Relaxed structures from a DFT study of an ordered alloy with S on 1 of 8 P sites in InP (F-43m); neutral In8P7S cell of symmetry F-43m, in shear on (111) along [11-2]

They can include metastable forms, forms that only their symmetry keeps from distorting, and reference structures, such as a clean host or a free molecule. Many lattices were held, and may come from another functional.

The crystal with its guest (In8P7S), relaxed in r2SCAN with the lattice free:
{"group": "F-43m", "cell": {"a": 11.884}, "sites": [["In", "16e", 0.122, 0.122, 0.378], ["In", "16e", 0.1255, 0.1255, 0.8745], ["P", "4d", 0.25, 0.25, 0.75], ["P", "24f", 0, 0, 0.2491], ["S", "4c", 0.25, 0.25, 0.25]]}

The crystal with its guest (In8P7S), relaxed in r2SCAN with its shear strain held at 1.4% and its other strains free:
{"group": "Cm", "cell": {"a": 14.492, "b": 8.414, "c": 8.456, "beta": 125.52}, "sites": [["In", "2a", 0.0024, 0, 0.9959], ["In", "2a", 0.0025, 0, 0.5088], ["In", "2a", 0.4995, 0, 0.5004], ["In", "2a", 0.4995, 0, 0.9982], ["In", "4b", 0.247, 0.2439, 0.9967], ["In", "4b", 0.2501, 0.2488, 0.4999], ["P", "2a", 0.3739, 0.5, 0.6242], ["P", "2a", 0.3753, 0, 0.6255], ["P", "2a", 0.3765, 0, 0.1266], ["P", "4b", 0.1252, 0.2507, 0.126], ["P", "4b", 0.1252, 0.2507, 0.6248], ["S", "2a", 0.3753, 0.5, 0.1255]]}

The crystal with its guest (In8P7S), relaxed in r2SCAN with its shear strain held at 3.5% and its other strains free:
{"group": "Cm", "cell": {"a": 14.409, "b": 8.427, "c": 8.537, "beta": 125.98}, "sites": [["In", "2a", 0.0015, 0, 0.9942], ["In", "2a", 0.0018, 0, 0.5085], ["In", "2a", 0.4994, 0, 0.9977], ["In", "2a", 0.4994, 0, 0.5005], ["In", "4b", 0.247, 0.2436, 0.9965], ["In", "4b", 0.2495, 0.2485, 0.4991], ["P", "2a", 0.3736, 0.5, 0.624], ["P", "2a", 0.3756, 0, 0.626], ["P", "2a", 0.3775, 0, 0.1278], ["P", "4b", 0.1256, 0.2504, 0.1262], ["P", "4b", 0.1257, 0.2505, 0.6257], ["S", "2a", 0.3759, 0.5, 0.1264]]}

The crystal with its guest (In8P7S), relaxed in r2SCAN with its shear strain held at 7% and its other strains free:
{"group": "Cm", "cell": {"a": 14.289, "b": 8.438, "c": 8.676, "beta": 126.88}, "sites": [["In", "2a", 0.4994, 0.5, 0.9909], ["In", "2a", 0.4994, 0, 0.997], ["In", "2a", 0.4995, 0, 0.5011], ["In", "2a", 0.4999, 0.5, 0.5077], ["In", "4b", 0.2469, 0.2429, 0.9963], ["In", "4b", 0.2481, 0.2479, 0.4975], ["P", "2a", 0.3727, 0.5, 0.6232], ["P", "2a", 0.3765, 0, 0.627], ["P", "2a", 0.3799, 0, 0.1304], ["P", "4b", 0.1264, 0.2497, 0.1265], ["P", "4b", 0.1265, 0.2498, 0.6273], ["S", "2a", 0.3771, 0.5, 0.1277]]}

The crystal with its guest (In8P7S), relaxed in r2SCAN with its shear strain held at 10.5% and its other strains free:
{"group": "Cm", "cell": {"a": 14.183, "b": 8.446, "c": 8.813, "beta": 127.88}, "sites": [["In", "2a", 0.4977, 0.5, 0.9885], ["In", "2a", 0.4981, 0.5, 0.5068], ["In", "2a", 0.4991, 0, 0.996], ["In", "2a", 0.4992, 0, 0.5012], ["In", "4b", 0.2464, 0.2423, 0.9958], ["In", "4b", 0.2468, 0.2474, 0.4962], ["P", "2a", 0.3723, 0.5, 0.623], ["P", "2a", 0.3773, 0, 0.6278], ["P", "2a", 0.3821, 0, 0.1326], ["P", "4b", 0.1273, 0.2493, 0.127], ["P", "4b", 0.1275, 0.2495, 0.6286], ["S", "2a", 0.3783, 0.5, 0.129]]}

The crystal with its guest (In8P7S), relaxed in r2SCAN with its shear strain held at 14% and its other strains free:
{"group": "Cm", "cell": {"a": 14.08, "b": 8.459, "c": 8.945, "beta": 128.94}, "sites": [["In", "2a", 0.4964, 0.5, 0.9865], ["In", "2a", 0.4968, 0.5, 0.5064], ["In", "2a", 0.4984, 0, 0.9948], ["In", "2a", 0.4986, 0, 0.5012], ["In", "4b", 0.2454, 0.2471, 0.495], ["In", "4b", 0.2457, 0.2417, 0.9951], ["P", "2a", 0.3721, 0.5, 0.6227], ["P", "2a", 0.3781, 0, 0.6284], ["P", "2a", 0.3843, 0, 0.1347], ["P", "4b", 0.1283, 0.2493, 0.1278], ["P", "4b", 0.1284, 0.2493, 0.6296], ["S", "2a", 0.3796, 0.5, 0.1302]]}

The crystal with its guest (In8P7S), relaxed in r2SCAN with its shear strain held at 17.5% and its other strains free:
{"group": "Cm", "cell": {"a": 13.984, "b": 8.472, "c": 9.074, "beta": 130.03}, "sites": [["In", "2a", 0.4957, 0.5, 0.9855], ["In", "2a", 0.4963, 0.5, 0.5063], ["In", "2a", 0.4972, 0, 0.9934], ["In", "2a", 0.4974, 0, 0.5005], ["In", "4b", 0.244, 0.247, 0.4935], ["In", "4b", 0.2446, 0.2413, 0.9942], ["P", "2a", 0.3724, 0.5, 0.6229], ["P", "2a", 0.3787, 0, 0.6289], ["P", "2a", 0.3863, 0, 0.1366], ["P", "4b", 0.1293, 0.2494, 0.1287], ["P", "4b", 0.1296, 0.2496, 0.6307], ["S", "2a", 0.3809, 0.5, 0.1315]]}

The crystal with its guest (In8P7S), relaxed in r2SCAN with its shear strain held at 21% and its other strains free:
{"group": "Cm", "cell": {"a": 13.885, "b": 8.495, "c": 9.198, "beta": 131.12}, "sites": [["In", "2a", 0.4955, 0, 0.9917], ["In", "2a", 0.4956, 0.5, 0.9851], ["In", "2a", 0.4958, 0, 0.499], ["In", "2a", 0.4963, 0.5, 0.5066], ["In", "4b", 0.2429, 0.2472, 0.4924], ["In", "4b", 0.2434, 0.2415, 0.9932], ["P", "2a", 0.3731, 0.5, 0.6234], ["P", "2a", 0.3793, 0, 0.6295], ["P", "2a", 0.3876, 0, 0.1378], ["P", "4b", 0.1303, 0.25, 0.1298], ["P", "4b", 0.1307, 0.2501, 0.6316], ["S", "2a", 0.3822, 0.5, 0.1327]]}

The crystal with its guest (In8P7S), relaxed in r2SCAN with its shear strain held at 24.5% and its other strains free:
{"group": "Cm", "cell": {"a": 13.793, "b": 8.524, "c": 9.32, "beta": 132.24}, "sites": [["In", "2a", 0.4941, 0, 0.9904], ["In", "2a", 0.4945, 0, 0.4978], ["In", "2a", 0.4953, 0.5, 0.9849], ["In", "2a", 0.4958, 0.5, 0.5061], ["In", "4b", 0.242, 0.2474, 0.4916], ["In", "4b", 0.2422, 0.2413, 0.9921], ["P", "2a", 0.3739, 0.5, 0.6242], ["P", "2a", 0.3801, 0, 0.6302], ["P", "2a", 0.3889, 0, 0.1391], ["P", "4b", 0.1313, 0.2502, 0.1309], ["P", "4b", 0.1317, 0.2503, 0.6324], ["S", "2a", 0.3831, 0.5, 0.1334]]}

The crystal with its guest (In8P7S), relaxed in r2SCAN with its shear strain held at 28% and its other strains free:
{"group": "Cm", "cell": {"a": 13.703, "b": 8.559, "c": 9.439, "beta": 133.36}, "sites": [["In", "2a", 0.4928, 0, 0.9892], ["In", "2a", 0.4932, 0, 0.4963], ["In", "2a", 0.4949, 0.5, 0.9849], ["In", "2a", 0.4952, 0.5, 0.5054], ["In", "4b", 0.2408, 0.2412, 0.9908], ["In", "4b", 0.2411, 0.2476, 0.4909], ["P", "2a", 0.3749, 0.5, 0.6251], ["P", "2a", 0.3811, 0, 0.631], ["P", "2a", 0.3903, 0, 0.1403], ["P", "4b", 0.1323, 0.2505, 0.132], ["P", "4b", 0.1327, 0.2505, 0.6333], ["S", "2a", 0.3835, 0.5, 0.1339]]}

The crystal with its guest (In8P7S), relaxed in r2SCAN with its shear strain held at 31.5% and its other strains free:
{"group": "Cm", "cell": {"a": 13.622, "b": 8.588, "c": 9.558, "beta": 134.5}, "sites": [["In", "2a", 0.4913, 0, 0.9879], ["In", "2a", 0.4916, 0, 0.4949], ["In", "2a", 0.4944, 0.5, 0.9846], ["In", "2a", 0.4946, 0.5, 0.5044], ["In", "4b", 0.2394, 0.241, 0.9895], ["In", "4b", 0.2401, 0.2478, 0.49], ["P", "2a", 0.3761, 0.5, 0.6261], ["P", "2a", 0.3821, 0, 0.632], ["P", "2a", 0.392, 0, 0.142], ["P", "4b", 0.1336, 0.2507, 0.1332], ["P", "4b", 0.1338, 0.2507, 0.6343], ["S", "2a", 0.3841, 0.5, 0.1342]]}

The crystal with its guest (In8P7S), relaxed in r2SCAN with its shear strain held at 35% and its other strains free:
{"group": "Cm", "cell": {"a": 13.535, "b": 8.608, "c": 9.474, "beta": 134.34}, "sites": [["In", "2a", 0.0034, 0, 0.514], ["In", "2a", 0.0093, 0.5, 0.5154], ["In", "2a", 0.4906, 0.5, 0.9968], ["In", "2a", 0.4968, 0, 0.0073], ["In", "4b", 0.2501, 0.2484, 0.0111], ["In", "4b", 0.2501, 0.259, 0.5123], ["P", "2a", 0.2499, 0.5, 0.8716], ["P", "2a", 0.25, 0.5, 0.3565], ["P", "2a", 0.25, 0, 0.8672], ["P", "4b", 0.0003, 0.249, 0.3652], ["P", "4b", 0.4996, 0.249, 0.8645], ["S", "2a", 0.25, 0, 0.365]]}

The crystal with its guest (In8P7S), relaxed in r2SCAN with its shear strain held at 38.5% and its other strains free:
{"group": "Cm", "cell": {"a": 13.445, "b": 8.616, "c": 9.239, "beta": 133.18}, "sites": [["In", "2a", 0.0035, 0, 0.5167], ["In", "2a", 0.0083, 0.5, 0.5156], ["In", "2a", 0.4917, 0.5, 0.9986], ["In", "2a", 0.4969, 0, 0.0095], ["In", "4b", 0.25, 0.2593, 0.5145], ["In", "4b", 0.2503, 0.2495, 0.0126], ["P", "2a", 0.2498, 0.5, 0.8681], ["P", "2a", 0.2499, 0.5, 0.3544], ["P", "2a", 0.25, 0, 0.8664], ["P", "4b", 0.0001, 0.2486, 0.3635], ["P", "4b", 0.4997, 0.2486, 0.8627], ["S", "2a", 0.2497, 0, 0.3638]]}

The crystal with its guest (In8P7S), relaxed in r2SCAN with its shear strain held at 42% and its other strains free:
{"group": "Cm", "cell": {"a": 13.369, "b": 8.602, "c": 9.011, "beta": 132.01}, "sites": [["In", "2a", 0.0035, 0, 0.5194], ["In", "2a", 0.0057, 0.5, 0.5157], ["In", "2a", 0.4943, 0.5, 0.0027], ["In", "2a", 0.497, 0, 0.0121], ["In", "4b", 0.2499, 0.2608, 0.5187], ["In", "4b", 0.2506, 0.2513, 0.0134], ["P", "2a", 0.2497, 0.5, 0.3513], ["P", "2a", 0.25, 0.5, 0.8615], ["P", "2a", 0.25, 0, 0.8648], ["P", "4b", 0.0001, 0.2517, 0.8604], ["P", "4b", 0.4995, 0.2515, 0.3611], ["S", "2a", 0.2494, 0, 0.3653]]}

The crystal with its guest (In8P7S), relaxed in r2SCAN with its shear strain held at 45.5% and its other strains free:
{"group": "Cm", "cell": {"a": 13.306, "b": 8.573, "c": 8.792, "beta": 130.83}, "sites": [["In", "2a", 0.0024, 0.5, 0.516], ["In", "2a", 0.0032, 0, 0.5223], ["In", "2a", 0.4974, 0, 0.0153], ["In", "2a", 0.4978, 0.5, 0.0079], ["In", "4b", 0.2496, 0.2628, 0.524], ["In", "4b", 0.251, 0.2534, 0.0137], ["P", "2a", 0.2495, 0.5, 0.3485], ["P", "2a", 0.2501, 0, 0.8622], ["P", "2a", 0.2503, 0.5, 0.8526], ["P", "4b", 0.0008, 0.252, 0.858], ["P", "4b", 0.4987, 0.2513, 0.3583], ["S", "2a", 0.249, 0, 0.3673]]}

The crystal with its guest (In8P7S), relaxed in r2SCAN with its shear strain held at 49% and its other strains free:
{"group": "Cm", "cell": {"a": 13.272, "b": 8.494, "c": 8.586, "beta": 129.72}, "sites": [["In", "2a", 0.0019, 0, 0.0169], ["In", "2a", 0.0031, 0, 0.5253], ["In", "2a", 0.4976, 0, 0.0191], ["In", "2a", 0.4983, 0, 0.5181], ["In", "4b", 0.2496, 0.2666, 0.531], ["In", "4b", 0.2511, 0.2556, 0.0147], ["P", "2a", 0.2496, 0.5, 0.3429], ["P", "2a", 0.2501, 0, 0.8577], ["P", "2a", 0.2504, 0.5, 0.8409], ["P", "4b", 0.0018, 0.2518, 0.855], ["P", "4b", 0.4977, 0.2507, 0.3538], ["S", "2a", 0.2486, 0, 0.37]]}

The crystal with its guest (In8P7S), relaxed in r2SCAN with its shear strain held at 47.25% and its other strains free:
{"group": "Cm", "cell": {"a": 13.286, "b": 8.541, "c": 8.687, "beta": 130.27}, "sites": [["In", "2a", 0.0002, 0.5, 0.5165], ["In", "2a", 0.0031, 0, 0.5237], ["In", "2a", 0.4976, 0, 0.0173], ["In", "2a", 0.4999, 0.5, 0.012], ["In", "4b", 0.2497, 0.2645, 0.5276], ["In", "4b", 0.2511, 0.2546, 0.0139], ["P", "2a", 0.2495, 0.5, 0.3465], ["P", "2a", 0.2501, 0, 0.8601], ["P", "2a", 0.2503, 0.5, 0.8466], ["P", "4b", 0.0014, 0.252, 0.8567], ["P", "4b", 0.4982, 0.2511, 0.3563], ["S", "2a", 0.2486, 0, 0.3683]]}

The crystal with its guest (In8P7S), relaxed in r2SCAN with its shear strain held at 43.89% and its other strains free:
{"group": "Cm", "cell": {"a": 13.331, "b": 8.593, "c": 8.89, "beta": 131.37}, "sites": [["In", "2a", 0.0035, 0, 0.5212], ["In", "2a", 0.0038, 0.5, 0.515], ["In", "2a", 0.4964, 0.5, 0.006], ["In", "2a", 0.4971, 0, 0.0139], ["In", "4b", 0.2499, 0.2619, 0.5215], ["In", "4b", 0.2506, 0.2526, 0.0132], ["P", "2a", 0.2497, 0.5, 0.3499], ["P", "2a", 0.2499, 0.5, 0.8563], ["P", "2a", 0.25, 0, 0.8636], ["P", "4b", 0.0006, 0.2518, 0.8597], ["P", "4b", 0.4991, 0.2517, 0.3595], ["S", "2a", 0.2493, 0, 0.3664]]}

The crystal with its guest (In8P7S), relaxed in PBEsol with the lattice free:
{"group": "F-43m", "cell": {"a": 11.824}, "sites": [["In", "16e", 0.1245, 0.1245, 0.3755], ["In", "16e", 0.128, 0.128, 0.872], ["P", "4b", 0, 0, 0.5], ["P", "24g", 0.001, 0.25, 0.25], ["S", "4a", 0, 0, 0]]}

The crystal with its guest (In8P7S), relaxed in PBEsol with its shear strain held at 1.4% and its other strains free:
{"group": "Cm", "cell": {"a": 14.418, "b": 8.374, "c": 8.413, "beta": 125.53}, "sites": [["In", "2a", 0.0025, 0, 0.9959], ["In", "2a", 0.0026, 0, 0.509], ["In", "2a", 0.4994, 0, 0.5004], ["In", "2a", 0.4994, 0, 0.9981], ["In", "4b", 0.247, 0.2438, 0.9967], ["In", "4b", 0.2501, 0.2488, 0.4999], ["P", "2a", 0.3738, 0.5, 0.624], ["P", "2a", 0.3752, 0, 0.6254], ["P", "2a", 0.3766, 0, 0.1268], ["P", "4b", 0.1252, 0.2508, 0.1262], ["P", "4b", 0.1252, 0.2509, 0.6246], ["S", "2a", 0.3753, 0.5, 0.1255]]}

The crystal with its guest (In8P7S), relaxed in PBEsol with its shear strain held at 3.5% and its other strains free:
{"group": "Cm", "cell": {"a": 14.332, "b": 8.389, "c": 8.492, "beta": 125.99}, "sites": [["In", "2a", 0.0016, 0, 0.9943], ["In", "2a", 0.0018, 0, 0.5087], ["In", "2a", 0.4994, 0, 0.5005], ["In", "2a", 0.4994, 0, 0.9977], ["In", "4b", 0.247, 0.2436, 0.9965], ["In", "4b", 0.2495, 0.2485, 0.4991], ["P", "2a", 0.3733, 0.5, 0.6238], ["P", "2a", 0.3756, 0, 0.626], ["P", "2a", 0.3776, 0, 0.1279], ["P", "4b", 0.1256, 0.2505, 0.1263], ["P", "4b", 0.1256, 0.2506, 0.6255], ["S", "2a", 0.3759, 0.5, 0.1265]]}

The crystal with its guest (In8P7S), relaxed in PBEsol with its shear strain held at 7% and its other strains free:
{"group": "Cm", "cell": {"a": 14.209, "b": 8.405, "c": 8.627, "beta": 126.88}, "sites": [["In", "2a", 0.4995, 0.5, 0.991], ["In", "2a", 0.4995, 0, 0.9969], ["In", "2a", 0.4996, 0, 0.5013], ["In", "2a", 0.4999, 0.5, 0.5079], ["In", "4b", 0.2471, 0.2429, 0.9965], ["In", "4b", 0.248, 0.2476, 0.4974], ["P", "2a", 0.3722, 0.5, 0.6228], ["P", "2a", 0.3764, 0, 0.6268], ["P", "2a", 0.3802, 0, 0.1306], ["P", "4b", 0.1263, 0.2497, 0.1264], ["P", "4b", 0.1264, 0.2499, 0.6271], ["S", "2a", 0.3771, 0.5, 0.1279]]}

The crystal with its guest (In8P7S), relaxed in PBEsol with its shear strain held at 10.5% and its other strains free:
{"group": "Cm", "cell": {"a": 14.1, "b": 8.416, "c": 8.763, "beta": 127.87}, "sites": [["In", "2a", 0.4978, 0.5, 0.9885], ["In", "2a", 0.4984, 0.5, 0.5072], ["In", "2a", 0.499, 0, 0.9958], ["In", "2a", 0.4992, 0, 0.5013], ["In", "4b", 0.2466, 0.2473, 0.4959], ["In", "4b", 0.2468, 0.2423, 0.9962], ["P", "2a", 0.3718, 0.5, 0.6225], ["P", "2a", 0.3772, 0, 0.6276], ["P", "2a", 0.3824, 0, 0.1329], ["P", "4b", 0.1271, 0.2494, 0.1269], ["P", "4b", 0.1274, 0.2496, 0.6286], ["S", "2a", 0.3783, 0.5, 0.1292]]}

The crystal with its guest (In8P7S), relaxed in PBEsol with its shear strain held at 14% and its other strains free:
{"group": "Cm", "cell": {"a": 14.003, "b": 8.419, "c": 8.897, "beta": 128.92}, "sites": [["In", "2a", 0.4963, 0.5, 0.9864], ["In", "2a", 0.497, 0.5, 0.5065], ["In", "2a", 0.4982, 0, 0.9945], ["In", "2a", 0.4985, 0, 0.5012], ["In", "4b", 0.2451, 0.247, 0.4945], ["In", "4b", 0.246, 0.2418, 0.9955], ["P", "2a", 0.3717, 0.5, 0.6222], ["P", "2a", 0.3779, 0, 0.6283], ["P", "2a", 0.3849, 0, 0.1353], ["P", "4b", 0.1282, 0.2493, 0.1277], ["P", "4b", 0.1286, 0.2495, 0.6298], ["S", "2a", 0.3798, 0.5, 0.1305]]}

The crystal with its guest (In8P7S), relaxed in PBEsol with its shear strain held at 17.5% and its other strains free:
{"group": "Cm", "cell": {"a": 13.906, "b": 8.432, "c": 9.025, "beta": 130.02}, "sites": [["In", "2a", 0.4956, 0.5, 0.9854], ["In", "2a", 0.4963, 0.5, 0.5062], ["In", "2a", 0.497, 0, 0.9928], ["In", "2a", 0.4972, 0, 0.5005], ["In", "4b", 0.2437, 0.247, 0.4931], ["In", "4b", 0.2449, 0.2413, 0.9946], ["P", "2a", 0.372, 0.5, 0.6225], ["P", "2a", 0.3785, 0, 0.6288], ["P", "2a", 0.387, 0, 0.1374], ["P", "4b", 0.1293, 0.2495, 0.1287], ["P", "4b", 0.1298, 0.2497, 0.6309], ["S", "2a", 0.3811, 0.5, 0.1318]]}

The crystal with its guest (In8P7S), relaxed in PBEsol with its shear strain held at 21% and its other strains free:
{"group": "Cm", "cell": {"a": 13.814, "b": 8.452, "c": 9.15, "beta": 131.13}, "sites": [["In", "2a", 0.4952, 0.5, 0.9848], ["In", "2a", 0.4954, 0, 0.9911], ["In", "2a", 0.4957, 0, 0.4994], ["In", "2a", 0.496, 0.5, 0.5062], ["In", "4b", 0.2423, 0.2472, 0.4918], ["In", "4b", 0.2439, 0.2413, 0.9937], ["P", "2a", 0.3726, 0.5, 0.6228], ["P", "2a", 0.3791, 0, 0.6292], ["P", "2a", 0.3887, 0, 0.139], ["P", "4b", 0.1303, 0.2499, 0.1297], ["P", "4b", 0.1309, 0.2501, 0.6319], ["S", "2a", 0.3825, 0.5, 0.133]]}

The crystal with its guest (In8P7S), relaxed in PBEsol with its shear strain held at 24.5% and its other strains free:
{"group": "Cm", "cell": {"a": 13.719, "b": 8.479, "c": 9.27, "beta": 132.25}, "sites": [["In", "2a", 0.4936, 0, 0.9894], ["In", "2a", 0.4941, 0, 0.4979], ["In", "2a", 0.495, 0.5, 0.9845], ["In", "2a", 0.4958, 0.5, 0.5062], ["In", "4b", 0.241, 0.2475, 0.4906], ["In", "4b", 0.2429, 0.2414, 0.9928], ["P", "2a", 0.3733, 0.5, 0.6234], ["P", "2a", 0.3796, 0, 0.6297], ["P", "2a", 0.3903, 0, 0.1406], ["P", "4b", 0.1314, 0.2504, 0.1307], ["P", "4b", 0.132, 0.2505, 0.6329], ["S", "2a", 0.3838, 0.5, 0.1342]]}

The crystal with its guest (In8P7S), relaxed in PBEsol with its shear strain held at 28% and its other strains free:
{"group": "Cm", "cell": {"a": 13.629, "b": 8.508, "c": 9.388, "beta": 133.37}, "sites": [["In", "2a", 0.4923, 0, 0.9878], ["In", "2a", 0.4928, 0, 0.497], ["In", "2a", 0.4942, 0.5, 0.9842], ["In", "2a", 0.4949, 0.5, 0.5049], ["In", "4b", 0.2398, 0.2479, 0.4894], ["In", "4b", 0.2417, 0.2408, 0.9917], ["P", "2a", 0.3745, 0.5, 0.6246], ["P", "2a", 0.38, 0, 0.63], ["P", "2a", 0.3927, 0, 0.1429], ["P", "4b", 0.1326, 0.2506, 0.1319], ["P", "4b", 0.1331, 0.2506, 0.634], ["S", "2a", 0.3843, 0.5, 0.1347]]}

The crystal with its guest (In8P7S), relaxed in PBEsol with its shear strain held at 31.5% and its other strains free:
{"group": "Cm", "cell": {"a": 13.547, "b": 8.531, "c": 9.506, "beta": 134.51}, "sites": [["In", "2a", 0.4907, 0, 0.9859], ["In", "2a", 0.4911, 0, 0.4959], ["In", "2a", 0.4935, 0.5, 0.9841], ["In", "2a", 0.494, 0.5, 0.5033], ["In", "4b", 0.2384, 0.2486, 0.4883], ["In", "4b", 0.2404, 0.2401, 0.9905], ["P", "2a", 0.3762, 0.5, 0.6261], ["P", "2a", 0.3803, 0, 0.6303], ["P", "2a", 0.3953, 0, 0.1454], ["P", "4b", 0.1339, 0.2508, 0.1332], ["P", "4b", 0.1344, 0.2508, 0.6352], ["S", "2a", 0.3848, 0.5, 0.1349]]}

The crystal with its guest (In8P7S), relaxed in PBEsol with its shear strain held at 38.5% and its other strains free:
{"group": "Cm", "cell": {"a": 13.37, "b": 8.542, "c": 9.183, "beta": 133.19}, "sites": [["In", "2a", 0.0052, 0.5, 0.5137], ["In", "2a", 0.0064, 0, 0.5216], ["In", "2a", 0.4939, 0, 0.0082], ["In", "2a", 0.4948, 0.5, 0.0022], ["In", "4b", 0.2499, 0.2625, 0.5144], ["In", "4b", 0.2504, 0.2535, 0.0145], ["P", "2a", 0.2498, 0.5, 0.3478], ["P", "2a", 0.25, 0.5, 0.8628], ["P", "2a", 0.2501, 0, 0.8718], ["P", "4b", 0.0003, 0.248, 0.3631], ["P", "4b", 0.4995, 0.2479, 0.8612], ["S", "2a", 0.2495, 0, 0.3655]]}

The crystal with its guest (In8P7S), relaxed in PBEsol with its shear strain held at 42% and its other strains free:
{"group": "Cm", "cell": {"a": 13.286, "b": 8.517, "c": 8.947, "beta": 132.03}, "sites": [["In", "2a", 0.0008, 0, 0.0091], ["In", "2a", 0.0085, 0, 0.5283], ["In", "2a", 0.4919, 0, 0.009], ["In", "2a", 0.4993, 0, 0.5114], ["In", "4b", 0.2494, 0.2675, 0.519], ["In", "4b", 0.2511, 0.2596, 0.0153], ["P", "2a", 0.2494, 0.5, 0.3404], ["P", "2a", 0.2504, 0, 0.8757], ["P", "2a", 0.2504, 0.5, 0.849], ["P", "4b", 0.0001, 0.2528, 0.8579], ["P", "4b", 0.4996, 0.2525, 0.3611], ["S", "2a", 0.2488, 0, 0.3705]]}

The crystal with its guest (In8P7S), relaxed in PBEsol with its shear strain held at 35% and its other strains free:
{"group": "Cm", "cell": {"a": 13.461, "b": 8.543, "c": 9.42, "beta": 134.34}, "sites": [["In", "2a", 0.0049, 0, 0.5166], ["In", "2a", 0.0084, 0.5, 0.5145], ["In", "2a", 0.4921, 0.5, 0.9993], ["In", "2a", 0.495, 0, 0.0072], ["In", "4b", 0.2497, 0.2503, 0.0126], ["In", "4b", 0.2502, 0.2602, 0.5118], ["P", "2a", 0.2497, 0, 0.8697], ["P", "2a", 0.2498, 0.5, 0.8697], ["P", "2a", 0.2501, 0.5, 0.3526], ["P", "4b", 0.0006, 0.2483, 0.3645], ["P", "4b", 0.4993, 0.2485, 0.864], ["S", "2a", 0.2504, 0, 0.3647]]}

The crystal with its guest (In8P7S), relaxed in RPBE with the lattice free:
{"group": "F-43m", "cell": {"a": 12.127}, "sites": [["In", "16e", 0.1244, 0.1244, 0.8756], ["In", "16e", 0.1283, 0.1283, 0.3717], ["P", "4a", 0, 0, 0], ["P", "24g", 0.0012, 0.25, 0.75], ["S", "4b", 0, 0, 0.5]]}

The crystal with its guest (In8P7S), relaxed in RPBE with its shear strain held at 1.4% and its other strains free:
{"group": "Cm", "cell": {"a": 14.787, "b": 8.588, "c": 8.628, "beta": 125.52}, "sites": [["In", "2a", 0.0028, 0, 0.9959], ["In", "2a", 0.003, 0, 0.5097], ["In", "2a", 0.4993, 0, 0.5005], ["In", "2a", 0.4993, 0, 0.9978], ["In", "4b", 0.2467, 0.2434, 0.9964], ["In", "4b", 0.2504, 0.2486, 0.5002], ["P", "2a", 0.3737, 0.5, 0.6239], ["P", "2a", 0.3752, 0, 0.6254], ["P", "2a", 0.3766, 0, 0.1268], ["P", "4b", 0.1252, 0.251, 0.1264], ["P", "4b", 0.1252, 0.2511, 0.6244], ["S", "2a", 0.3752, 0.5, 0.1253]]}

The crystal with its guest (In8P7S), relaxed in RPBE with its shear strain held at 3.5% and its other strains free:
{"group": "Cm", "cell": {"a": 14.696, "b": 8.604, "c": 8.709, "beta": 125.96}, "sites": [["In", "2a", 0.0021, 0, 0.9946], ["In", "2a", 0.0023, 0, 0.5093], ["In", "2a", 0.4992, 0, 0.5004], ["In", "2a", 0.4992, 0, 0.9975], ["In", "4b", 0.2466, 0.2433, 0.9961], ["In", "4b", 0.2499, 0.2484, 0.4995], ["P", "2a", 0.3735, 0.5, 0.6239], ["P", "2a", 0.3756, 0, 0.626], ["P", "2a", 0.3773, 0, 0.1277], ["P", "4b", 0.1255, 0.2508, 0.1266], ["P", "4b", 0.1255, 0.2509, 0.6251], ["S", "2a", 0.3757, 0.5, 0.1261]]}

The crystal with its guest (In8P7S), relaxed in RPBE with its shear strain held at 7% and its other strains free:
{"group": "Cm", "cell": {"a": 14.563, "b": 8.629, "c": 8.848, "beta": 126.78}, "sites": [["In", "2a", 0.0008, 0, 0.9926], ["In", "2a", 0.0011, 0, 0.5085], ["In", "2a", 0.499, 0, 0.5003], ["In", "2a", 0.4992, 0, 0.997], ["In", "4b", 0.2463, 0.243, 0.9955], ["In", "4b", 0.2491, 0.248, 0.4985], ["P", "2a", 0.3732, 0.5, 0.6239], ["P", "2a", 0.3762, 0, 0.6269], ["P", "2a", 0.3787, 0, 0.1292], ["P", "4b", 0.1261, 0.2505, 0.6262], ["P", "4b", 0.1261, 0.2504, 0.1271], ["S", "2a", 0.3765, 0.5, 0.1272]]}

The crystal with its guest (In8P7S), relaxed in RPBE with its shear strain held at 10.5% and its other strains free:
{"group": "Cm", "cell": {"a": 14.444, "b": 8.648, "c": 8.985, "beta": 127.72}, "sites": [["In", "2a", 0.4989, 0, 0.5004], ["In", "2a", 0.499, 0, 0.9963], ["In", "2a", 0.4995, 0.5, 0.9906], ["In", "2a", 0.4998, 0.5, 0.5079], ["In", "4b", 0.246, 0.2426, 0.9951], ["In", "4b", 0.2481, 0.2477, 0.4974], ["P", "2a", 0.3729, 0.5, 0.6238], ["P", "2a", 0.3769, 0, 0.6276], ["P", "2a", 0.3804, 0, 0.1309], ["P", "4b", 0.1268, 0.25, 0.1274], ["P", "4b", 0.1268, 0.2501, 0.6273], ["S", "2a", 0.3773, 0.5, 0.1281]]}

The crystal with its guest (In8P7S), relaxed in RPBE with its shear strain held at 14% and its other strains free:
{"group": "Cm", "cell": {"a": 14.347, "b": 8.664, "c": 9.125, "beta": 128.79}, "sites": [["In", "2a", 0.4981, 0.5, 0.9887], ["In", "2a", 0.4985, 0, 0.9956], ["In", "2a", 0.4986, 0.5, 0.5075], ["In", "2a", 0.4986, 0, 0.5005], ["In", "4b", 0.2454, 0.2422, 0.9948], ["In", "4b", 0.2469, 0.2474, 0.4963], ["P", "2a", 0.3728, 0.5, 0.6236], ["P", "2a", 0.3777, 0, 0.6282], ["P", "2a", 0.3823, 0, 0.1328], ["P", "4b", 0.1275, 0.2498, 0.1277], ["P", "4b", 0.1277, 0.2499, 0.6284], ["S", "2a", 0.3783, 0.5, 0.129]]}

The crystal with its guest (In8P7S), relaxed in RPBE with its shear strain held at 17.5% and its other strains free:
{"group": "Cm", "cell": {"a": 14.252, "b": 8.678, "c": 9.259, "beta": 129.89}, "sites": [["In", "2a", 0.4969, 0.5, 0.987], ["In", "2a", 0.4977, 0.5, 0.5073], ["In", "2a", 0.4978, 0, 0.9945], ["In", "2a", 0.498, 0, 0.5003], ["In", "4b", 0.2446, 0.2416, 0.9941], ["In", "4b", 0.2456, 0.2471, 0.495], ["P", "2a", 0.3728, 0.5, 0.6234], ["P", "2a", 0.3785, 0, 0.6289], ["P", "2a", 0.3843, 0, 0.1348], ["P", "4b", 0.1283, 0.2497, 0.1283], ["P", "4b", 0.1287, 0.2499, 0.6295], ["S", "2a", 0.3793, 0.5, 0.1299]]}
